Relaxed structures: P3121 IrGe4(0001) on Fm-3m Au(111)

3 cells of IrGe4(0001) on 13 of Au(111), with [1-100] along [3-41]; the film is strained by −2.5% and −2.5% in the plane and +1.8% along its normal. The learned potential PET-MAD placed the film on the substrate, for up to three pairs of terminations. DFT then relaxed up to 6 Å on each side of the interface, with the rest of the substrate held and the rest of the film rigid, and the same atoms of each slab alone.

The interface (65 Au, 60 Ge and 15 Ir atoms), relaxed in r2SCAN+rVV10:
140
Lattice="-2.9074 10.0714 0 -7.2684 -7.5535 0 0 0 38.4" pbc="T T F"
Au -7.267 -5.878 7.261
Au -5.813 -3.36 7.261
Au -7.267 -0.842 7.261
Au -4.359 -0.842 7.261
Au -1.452 -0.842 7.261
Au -8.721 1.676 7.261
Au -5.813 1.676 7.261
Au -2.906 1.676 7.261
Au -7.267 4.194 7.261
Au -4.359 4.194 7.261
Au -1.452 4.194 7.261
Au -5.813 6.711 7.261
Au -2.906 6.711 7.261
Au -5.814 -5.04 9.689
Au -7.268 -2.522 9.689
Au -4.361 -2.522 9.689
Au -8.722 -0.004 9.689
Au -5.814 -0.004 9.689
Au -2.907 -0.004 9.689
Au -7.268 2.514 9.689
Au -4.361 2.514 9.689
Au -1.454 2.514 9.689
Au -5.814 5.032 9.689
Au -2.907 5.032 9.689
Au -4.361 7.549 9.689
Au -2.907 10.067 9.689
Au -7.268 -4.196 12.06
Au -4.361 -4.196 12.06
Au -8.722 -1.679 12.06
Au -5.815 -1.679 12.06
Au -2.907 -1.679 12.06
Au -7.268 0.839 12.06
Au -4.361 0.839 12.06
Au -1.454 0.839 12.06
Au -8.722 3.357 12.06
Au -5.815 3.357 12.06
Au -2.907 3.357 12.06
Au -4.361 5.875 12.06
Au -2.907 8.393 12.06
Au -5.798 -3.33 14.378
Au -7.214 -0.822 14.359
Au -1.415 -0.832 14.445
Au -2.836 1.634 14.423
Au -5.849 1.652 14.369
Au -8.739 1.753 14.405
Au -7.258 4.241 14.421
Au -4.357 4.217 14.433
Au -5.821 6.705 14.408
Au -2.856 6.683 14.413
Au -7.281 -5.887 14.512
Au -1.473 4.142 14.457
Au -4.354 -0.787 14.552
Au -4.373 2.383 16.547
Au -8.528 0.131 16.622
Au -4.376 7.455 16.649
Au -7.269 -2.404 16.661
Au -7.279 2.674 16.748
Au -5.902 -4.97 16.759
Au -4.308 -2.49 16.853
Au -2.913 4.872 16.896
Au -2.732 -0.105 16.975
Au -5.795 5.018 17.085
Au -7.218 -7.446 17.242
Au -1.379 2.572 17.244
Au -5.593 -0.059 17.466
Ge -2.602 6.791 18.539
Ge -3.285 1.692 18.795
Ge -4.763 -4.259 18.88
Ge -7.501 1.067 18.896
Ir -5.583 2.589 19.069
Ir -7.153 -3.443 19.172
Ir -4.24 8.524 19.186
Ge -4.056 4.463 19.386
Ge -5.656 -1.538 19.491
Ge -9.563 2.247 19.768
Ge -3.294 -2.666 20.24
Ge -8.403 -1.591 20.387
Ge -1.838 3.203 20.374
Ge -2.603 0.06 20.537
Ge -6.983 4.003 20.504
Ge -5.185 1.528 21.242
Ge -6.495 -4.36 21.336
Ge -3.648 7.437 21.355
Ir -4.566 -0.883 21.696
Ir -3.104 5.019 21.718
Ir -8.958 3.353 21.826
Ge -6.974 -0.486 22.138
Ge -1.181 1.25 22.139
Ge -5.57 5.401 22.065
Ge -7.114 2.075 22.904
Ge -5.437 -2.849 23.017
Ge -2.743 -2.079 23.014
Ge -4.011 2.994 22.97
Ge -1.272 3.817 23.039
Ge -9.782 1.355 23.051
Ge -4.042 0.204 23.916
Ge -2.589 6.068 23.944
Ge -8.372 4.368 24.002
Ir -8.012 0.139 24.344
Ir -2.197 1.817 24.344
Ir -6.558 6.014 24.344
Ge -7.157 -2.184 24.762
Ge -1.342 -0.506 24.762
Ge -5.703 3.691 24.762
Ge -7.328 -5.52 25.667
Ge -3.601 -1.866 25.671
Ge -5.874 0.355 25.667
Ge -7.962 2.33 25.671
Ge -2.147 4.009 25.671
Ge -4.42 6.23 25.667
Ge -4.828 -4.134 26.607
Ge -9.189 0.062 26.607
Ge -3.375 1.741 26.607
Ir -7.196 -3.376 26.956
Ir -5.742 2.499 26.956
Ir -4.288 8.374 26.956
Ge -7.117 -7.342 27.398
Ge -5.663 -1.467 27.398
Ge -4.21 4.408 27.398
Ge -3.286 -2.733 28.331
Ge -7.647 1.464 28.331
Ge -1.833 3.142 28.331
Ge -8.438 -1.618 28.391
Ge -2.624 0.061 28.391
Ge -6.985 4.257 28.391
Ge -6.555 -4.456 29.241
Ge -5.101 1.419 29.241
Ge -3.647 7.294 29.241
Ir -4.593 -0.996 29.507
Ir -8.954 3.2 29.507
Ir -3.139 4.879 29.507
Ge -6.963 -0.51 30.211
Ge -1.148 1.168 30.211
Ge -5.509 5.365 30.211
Ge -5.945 -2.755 31.11
Ge -3.108 -2.278 31.073
Ge -7.469 1.918 31.073
Ge -4.491 3.12 31.11
Ge -1.655 3.597 31.073
Ge -3.038 8.995 31.11

The strained slab of P3121 IrGe4(0001) alone (60 Ge and 15 Ir atoms), relaxed in r2SCAN+rVV10:
75
Lattice="-2.9074 10.0714 0 -7.2684 -7.5535 0 0 0 25.6" pbc="T T F"
Ge -3.464 1.793 6.468
Ge -3.035 6.458 6.73
Ge -4.982 -4.212 6.766
Ir -5.671 2.56 7.203
Ir -7.152 -3.302 7.262
Ir -4.255 8.429 7.345
Ge -7.339 0.883 7.36
Ge -4.097 4.354 7.436
Ge -5.775 -1.325 7.49
Ge -9.543 2.075 7.807
Ge -3.475 -2.681 8.122
Ge -1.917 3.176 8.157
Ge -2.678 0.165 8.341
Ge -8.438 -1.553 8.417
Ge -7.018 4.121 8.495
Ge -6.508 -4.322 9.332
Ge -5.105 1.544 9.29
Ge -3.74 7.433 9.463
Ir -4.565 -0.862 9.687
Ir -3.123 5.018 9.694
Ir -8.988 3.371 9.801
Ge -6.978 -0.425 10.122
Ge -1.234 1.279 10.064
Ge -5.595 5.43 10.061
Ge -7.111 2.139 10.916
Ge -5.443 -2.815 11.007
Ge -2.779 -2.05 11.003
Ge -3.999 3.056 10.998
Ge -1.276 3.823 10.984
Ge -9.789 1.393 11.061
Ge -4.037 0.211 11.923
Ge -2.576 6.077 11.935
Ge -5.49 -5.673 11.982
Ir -8.022 0.171 12.333
Ir -2.207 1.849 12.333
Ir -6.568 6.046 12.333
Ge -7.167 -2.152 12.751
Ge -1.352 -0.474 12.751
Ge -5.713 3.723 12.751
Ge -7.338 -5.488 13.656
Ge -3.611 -1.834 13.659
Ge -5.884 0.387 13.656
Ge -7.972 2.362 13.659
Ge -2.157 4.041 13.659
Ge -4.43 6.262 13.656
Ge -4.838 -4.102 14.596
Ge -9.199 0.094 14.596
Ge -3.385 1.773 14.596
Ir -7.206 -3.344 14.945
Ir -5.752 2.531 14.945
Ir -4.298 8.406 14.945
Ge -7.127 -7.31 15.387
Ge -5.673 -1.435 15.387
Ge -4.22 4.44 15.387
Ge -3.296 -2.701 16.32
Ge -7.657 1.496 16.32
Ge -1.843 3.174 16.32
Ge -8.448 -1.586 16.38
Ge -2.634 0.093 16.38
Ge -6.995 4.289 16.38
Ge -6.565 -4.424 17.23
Ge -5.111 1.451 17.23
Ge -3.658 7.326 17.23
Ir -4.603 -0.964 17.496
Ir -8.964 3.232 17.496
Ir -3.149 4.911 17.496
Ge -6.973 -0.478 18.2
Ge -1.158 1.2 18.2
Ge -5.519 5.397 18.2
Ge -5.955 -2.723 19.099
Ge -3.119 -2.246 19.062
Ge -7.479 1.95 19.062
Ge -4.501 3.152 19.099
Ge -1.665 3.629 19.062
Ge -3.048 9.027 19.099

The interface (65 Au, 60 Ge and 15 Ir atoms), relaxed in r2SCAN+rVV10:
140
Lattice="-2.9074 10.0714 0 -7.2684 -7.5535 0 0 0 38.4" pbc="T T F"
Au -7.267 -5.878 7.09
Au -5.813 -3.36 7.09
Au -7.267 -0.842 7.09
Au -4.359 -0.842 7.09
Au -1.452 -0.842 7.09
Au -8.721 1.676 7.09
Au -5.813 1.676 7.09
Au -2.906 1.676 7.09
Au -7.267 4.194 7.09
Au -4.359 4.194 7.09
Au -1.452 4.194 7.09
Au -5.813 6.711 7.09
Au -2.906 6.711 7.09
Au -5.814 -5.04 9.518
Au -7.268 -2.522 9.518
Au -4.361 -2.522 9.518
Au -8.722 -0.004 9.518
Au -5.814 -0.004 9.518
Au -2.907 -0.004 9.518
Au -7.268 2.514 9.518
Au -4.361 2.514 9.518
Au -1.454 2.514 9.518
Au -5.814 5.032 9.518
Au -2.907 5.032 9.518
Au -4.361 7.549 9.518
Au -2.907 10.067 9.518
Au -7.268 -4.196 11.889
Au -4.361 -4.196 11.889
Au -8.722 -1.679 11.889
Au -5.815 -1.679 11.889
Au -2.907 -1.679 11.889
Au -7.268 0.839 11.889
Au -4.361 0.839 11.889
Au -1.454 0.839 11.889
Au -8.722 3.357 11.889
Au -5.815 3.357 11.889
Au -2.907 3.357 11.889
Au -4.361 5.875 11.889
Au -2.907 8.393 11.889
Au -7.39 -5.913 14.205
Au -5.84 1.718 14.25
Au -7.285 4.172 14.216
Au -4.309 4.319 14.208
Au -5.894 6.675 14.223
Au -7.171 -0.869 14.258
Au -4.31 -0.897 14.251
Au -1.403 -0.88 14.253
Au -2.94 1.667 14.258
Au -8.72 1.768 14.28
Au -1.456 4.193 14.339
Au -2.748 6.714 14.262
Au -5.855 -3.412 14.392
Au -4.375 7.315 16.407
Au -6.033 -5.522 16.493
Au -8.441 0.2 16.525
Au -4.401 2.806 16.457
Au -2.748 -0.111 16.61
Au -5.617 0.044 16.563
Au -6.017 5.051 16.605
Au -7.3 -2.447 16.723
Au -1.57 2.582 16.732
Au -4.31 -2.477 16.86
Au -7.188 2.537 17.363
Au -2.935 9.788 17.353
Au -2.978 4.888 17.613
Ge -6.083 -3.962 18.399
Ge -4.453 1.333 18.441
Ge -3.056 7.334 18.482
Ge -7.915 -1.402 18.964
Ge -2.004 0.334 19.029
Ge -6.489 4.508 19.044
Ir -2.689 2.693 19.537
Ir -4.13 -3.203 19.615
Ir -8.481 1.021 19.557
Ge -7.598 -5.083 20.006
Ge -6.148 0.573 20.01
Ge -4.704 6.578 20.095
Ge -4.513 3.951 20.632
Ge -5.931 -1.919 20.703
Ge -3.228 -1.149 20.734
Ge -1.794 4.732 20.728
Ge -3.021 9.845 20.718
Ge -7.618 3.031 20.767
Ge -8.974 -0.005 21.74
Ge -3.164 1.677 21.726
Ge -4.599 -4.213 21.783
Ir -6.455 -5.835 22.131
Ir -4.981 0.033 22.162
Ir -3.529 5.892 22.152
Ge -7.282 -3.476 22.469
Ge -5.827 2.39 22.466
Ge -4.365 8.261 22.477
Ge -5.087 -2.166 23.429
Ge -1.32 1.474 23.442
Ge -9.452 2.038 23.429
Ge -3.639 3.7 23.408
Ge -7.114 -0.205 23.454
Ge -5.649 5.658 23.469
Ge -3.8 0.081 24.35
Ge -8.162 4.277 24.35
Ge -2.347 5.956 24.35
Ir -7.268 -2.36 24.755
Ir -1.453 -0.681 24.755
Ir -5.814 3.515 24.755
Ge -3.038 -2.583 25.174
Ge -7.398 1.613 25.174
Ge -1.584 3.292 25.174
Ge -6.008 -4.1 26.07
Ge -5.324 -1.324 26.098
Ge -4.554 1.775 26.07
Ge -9.685 2.873 26.098
Ge -3.871 4.551 26.098
Ge -3.1 7.65 26.07
Ge -7.94 -1.376 27.012
Ge -2.125 0.303 27.012
Ge -6.486 4.499 27.012
Ir -4.076 -3.155 27.367
Ir -8.437 1.041 27.367
Ir -2.622 2.72 27.367
Ge -7.464 -5.21 27.822
Ge -6.01 0.665 27.822
Ge -4.557 6.54 27.822
Ge -6.012 -2.051 28.716
Ge -4.559 3.824 28.716
Ge -3.105 9.699 28.716
Ge -3.183 -1.213 28.774
Ge -7.544 2.983 28.774
Ge -1.73 4.662 28.774
Ge -4.736 -4.108 29.763
Ge -9.097 0.088 29.763
Ge -3.282 1.767 29.763
Ir -6.479 -5.919 29.902
Ir -5.025 -0.044 29.902
Ir -3.571 5.831 29.902
Ge -7.364 -3.723 30.596
Ge -5.91 2.152 30.596
Ge -4.456 8.027 30.596
Ge -5.506 -2.015 31.286
Ge -9.867 2.181 31.286
Ge -4.053 3.86 31.286

The strained slab of P3121 IrGe4(0001) alone (60 Ge and 15 Ir atoms), relaxed in r2SCAN+rVV10:
75
Lattice="-2.9074 10.0714 0 -7.2684 -7.5535 0 0 0 25.92" pbc="T T F"
Ge -6.296 -3.287 6.556
Ge -4.843 2.588 6.556
Ge -3.389 8.463 6.556
Ge -7.909 -1.351 7.163
Ge -2.094 0.328 7.163
Ge -6.455 4.524 7.163
Ir -4.153 -3.247 7.731
Ir -8.515 0.949 7.731
Ir -2.7 2.628 7.731
Ge -7.534 -5.005 8.049
Ge -6.08 0.87 8.049
Ge -4.626 6.745 8.049
Ge -5.948 -1.865 8.834
Ge -3.288 -1.159 8.799
Ge -7.649 3.037 8.799
Ge -4.495 4.01 8.834
Ge -1.835 4.716 8.799
Ge -3.041 9.885 8.834
Ge -4.604 -4.201 9.888
Ge -8.965 -0.005 9.889
Ge -3.151 1.674 9.889
Ir -6.436 -5.839 10.239
Ir -4.982 0.036 10.239
Ir -3.528 5.911 10.239
Ge -7.255 -3.468 10.576
Ge -5.801 2.407 10.576
Ge -4.348 8.282 10.576
Ge -5.085 -2.164 11.549
Ge -9.446 2.032 11.549
Ge -3.631 3.711 11.549
Ge -7.095 -0.185 11.577
Ge -1.281 1.494 11.577
Ge -5.642 5.69 11.577
Ge -3.804 0.098 12.465
Ge -8.165 4.294 12.465
Ge -2.35 5.973 12.465
Ir -7.271 -2.343 12.87
Ir -1.456 -0.664 12.87
Ir -5.817 3.532 12.87
Ge -3.041 -2.566 13.289
Ge -7.402 1.63 13.289
Ge -1.587 3.309 13.289
Ge -6.011 -4.083 14.185
Ge -5.328 -1.307 14.213
Ge -4.557 1.792 14.185
Ge -9.689 2.89 14.213
Ge -3.874 4.568 14.213
Ge -3.104 7.667 14.185
Ge -7.943 -1.359 15.127
Ge -2.128 0.32 15.127
Ge -6.489 4.516 15.127
Ir -4.08 -3.138 15.482
Ir -8.44 1.058 15.482
Ir -2.626 2.737 15.482
Ge -7.467 -5.193 15.937
Ge -6.014 0.682 15.937
Ge -4.56 6.557 15.937
Ge -6.016 -2.034 16.831
Ge -4.562 3.841 16.831
Ge -3.108 9.716 16.831
Ge -3.187 -1.196 16.889
Ge -7.548 3 16.889
Ge -1.733 4.679 16.889
Ge -4.739 -4.091 17.878
Ge -9.101 0.105 17.878
Ge -3.286 1.784 17.878
Ir -6.482 -5.902 18.017
Ir -5.028 -0.027 18.017
Ir -3.575 5.848 18.017
Ge -7.367 -3.706 18.711
Ge -5.913 2.169 18.711
Ge -4.46 8.044 18.711
Ge -5.51 -1.998 19.401
Ge -9.871 2.198 19.401
Ge -4.056 3.877 19.401

The interface (65 Au, 60 Ge and 15 Ir atoms), relaxed in r2SCAN+rVV10:
140
Lattice="-2.9074 10.0714 0 -7.2684 -7.5535 0 0 0 38.4" pbc="T T F"
Au -7.267 -5.878 7.198
Au -5.813 -3.36 7.198
Au -7.267 -0.842 7.198
Au -4.359 -0.842 7.198
Au -1.452 -0.842 7.198
Au -8.721 1.676 7.198
Au -5.813 1.676 7.198
Au -2.906 1.676 7.198
Au -7.267 4.194 7.198
Au -4.359 4.194 7.198
Au -1.452 4.194 7.198
Au -5.813 6.711 7.198
Au -2.906 6.711 7.198
Au -5.814 -5.04 9.626
Au -7.268 -2.522 9.626
Au -4.361 -2.522 9.626
Au -8.722 -0.004 9.626
Au -5.814 -0.004 9.626
Au -2.907 -0.004 9.626
Au -7.268 2.514 9.626
Au -4.361 2.514 9.626
Au -1.454 2.514 9.626
Au -5.814 5.032 9.626
Au -2.907 5.032 9.626
Au -4.361 7.549 9.626
Au -2.907 10.067 9.626
Au -7.268 -4.196 11.997
Au -4.361 -4.196 11.997
Au -8.722 -1.679 11.997
Au -5.815 -1.679 11.997
Au -2.907 -1.679 11.997
Au -7.268 0.839 11.997
Au -4.361 0.839 11.997
Au -1.454 0.839 11.997
Au -8.722 3.357 11.997
Au -5.815 3.357 11.997
Au -2.907 3.357 11.997
Au -4.361 5.875 11.997
Au -2.907 8.393 11.997
Au -7.245 -5.875 14.295
Au -2.94 1.635 14.3
Au -7.238 4.141 14.285
Au -4.304 4.17 14.275
Au -1.411 4.258 14.331
Au -5.8 -3.326 14.426
Au -4.374 -0.857 14.361
Au -7.298 -0.837 14.416
Au -1.425 -0.824 14.381
Au -5.862 1.655 14.434
Au -5.78 6.742 14.36
Au -2.892 6.777 14.409
Au -8.694 1.687 14.496
Au -1.528 2.58 16.537
Au -5.752 4.893 16.526
Au -5.702 -5.126 16.612
Au -5.893 -0.066 16.734
Au -2.94 0.027 16.75
Au -4.349 2.484 16.735
Au -2.896 5.058 16.65
Au -7.263 -7.455 16.837
Au -4.274 -2.531 16.815
Au -4.323 7.742 16.873
Au -7.207 -2.766 17.004
Au -8.792 0.153 16.953
Au -7.094 2.483 17.416
Ge -1.491 1.376 18.727
Ge -6.048 6.035 18.689
Ge -7.353 -0.963 18.776
Ge -4.458 -0.476 18.88
Ge -8.741 3.689 18.964
Ge -3.329 5.415 19.022
Ge -7.314 -3.951 19.492
Ge -5.892 1.905 19.608
Ge -4.409 7.853 19.613
Ir -9.341 -0.327 20.191
Ir -3.485 1.385 20.228
Ir -4.967 -4.426 20.26
Ge -5.516 -2.037 20.538
Ge -9.73 2.09 20.595
Ge -4.076 3.718 20.616
Ge -8.074 -2.125 21.418
Ge -2.217 -0.419 21.394
Ge -7.365 0.708 21.406
Ge -6.592 3.812 21.361
Ge -1.58 2.395 21.535
Ge -5.963 6.587 21.584
Ge -6.049 -4.986 22.384
Ge -4.551 0.868 22.4
Ge -3.128 6.756 22.366
Ir -6.139 -1.024 22.78
Ir -0.305 0.626 22.782
Ir -4.669 4.833 22.808
Ge -8.093 2.44 23.14
Ge -3.789 -1.749 23.199
Ge -2.319 4.118 23.195
Ge -6.276 -3.165 24.103
Ge -8.331 -1.154 24.107
Ge -2.516 0.524 24.107
Ge -4.823 2.71 24.103
Ge -6.877 4.721 24.107
Ge -3.369 8.585 24.103
Ge -7.562 -5.71 25.011
Ge -6.108 0.165 25.011
Ge -4.655 6.04 25.011
Ir -8.412 -3.392 25.418
Ir -2.598 -1.713 25.418
Ir -6.959 2.483 25.418
Ge -4.44 -3.365 25.841
Ge -8.801 0.831 25.841
Ge -2.986 2.51 25.841
Ge -4.381 -0.511 26.744
Ge -8.742 3.685 26.744
Ge -2.927 5.364 26.744
Ge -7.484 -1.422 26.812
Ge -1.669 0.257 26.812
Ge -6.03 4.453 26.812
Ge -7.4 -3.948 27.682
Ge -5.946 1.927 27.682
Ge -4.492 7.802 27.682
Ir -4.967 -4.421 28.024
Ir -9.328 -0.225 28.024
Ir -3.513 1.454 28.024
Ge -5.46 -1.999 28.463
Ge -9.82 2.198 28.463
Ge -4.006 3.876 28.463
Ge -7.44 0.8 29.375
Ge -1.625 2.478 29.375
Ge -5.986 6.675 29.375
Ge -8.143 -2.027 29.693
Ge -2.328 -0.348 29.693
Ge -6.689 3.848 29.693
Ge -6.008 -4.976 30.292
Ge -4.555 0.899 30.292
Ge -3.101 6.774 30.292
Ir -6.112 -0.958 30.493
Ir -0.298 0.721 30.493
Ir -4.659 4.917 30.493
Ge -3.935 -1.819 31.182
Ge -8.296 2.377 31.182
Ge -2.482 4.056 31.182

The strained slab of P3121 IrGe4(0001) alone (60 Ge and 15 Ir atoms), relaxed in r2SCAN+rVV10:
75
Lattice="-2.9074 10.0714 0 -7.2684 -7.5535 0 0 0 25.6" pbc="T T F"
Ge -6.32 -6.334 6.526
Ge -4.866 -0.459 6.526
Ge -3.413 5.416 6.526
Ge -8.105 -1.849 6.591
Ge -2.288 -0.17 6.591
Ge -6.65 4.026 6.591
Ge -7.327 -4.153 7.497
Ge -5.873 1.722 7.496
Ge -4.419 7.597 7.496
Ir -4.96 -4.524 8.159
Ir -9.321 -0.328 8.16
Ir -3.506 1.35 8.159
Ge -5.455 -2.095 8.398
Ge -9.816 2.102 8.398
Ge -4.001 3.78 8.398
Ge -7.998 -2.091 9.344
Ge -2.183 -0.412 9.344
Ge -7.372 0.683 9.32
Ge -1.558 2.362 9.32
Ge -6.545 3.784 9.344
Ge -5.919 6.558 9.32
Ge -6.027 -5.017 10.281
Ge -4.574 0.858 10.281
Ge -3.12 6.733 10.281
Ir -6.097 -1.047 10.692
Ir -0.283 0.631 10.692
Ir -4.644 4.828 10.692
Ge -3.721 -1.805 11.017
Ge -8.082 2.391 11.017
Ge -2.267 4.07 11.017
Ge -6.265 -3.176 11.984
Ge -8.319 -1.166 11.988
Ge -2.505 0.513 11.988
Ge -4.811 2.699 11.984
Ge -6.866 4.709 11.988
Ge -3.358 8.574 11.984
Ge -7.551 -5.722 12.892
Ge -6.097 0.153 12.892
Ge -4.644 6.028 12.892
Ir -8.401 -3.404 13.299
Ir -2.587 -1.725 13.299
Ir -6.947 2.471 13.299
Ge -4.428 -3.377 13.722
Ge -8.79 0.82 13.722
Ge -2.975 2.498 13.722
Ge -4.37 -0.523 14.625
Ge -8.731 3.673 14.625
Ge -2.916 5.352 14.625
Ge -7.472 -1.434 14.694
Ge -1.658 0.245 14.694
Ge -6.019 4.441 14.694
Ge -7.389 -3.96 15.563
Ge -5.935 1.915 15.563
Ge -4.481 7.79 15.563
Ir -4.956 -4.433 15.906
Ir -9.317 -0.236 15.906
Ir -3.502 1.442 15.906
Ge -5.448 -2.01 16.344
Ge -9.809 2.186 16.344
Ge -3.994 3.865 16.344
Ge -7.429 0.788 17.257
Ge -1.614 2.467 17.257
Ge -5.975 6.663 17.257
Ge -8.131 -2.038 17.575
Ge -2.317 -0.36 17.575
Ge -6.678 3.837 17.575
Ge -5.997 -4.988 18.173
Ge -4.543 0.887 18.173
Ge -3.09 6.762 18.173
Ir -6.101 -0.97 18.374
Ir -0.286 0.709 18.374
Ir -4.647 4.905 18.374
Ge -3.924 -1.831 19.063
Ge -8.285 2.366 19.063
Ge -2.47 4.044 19.063
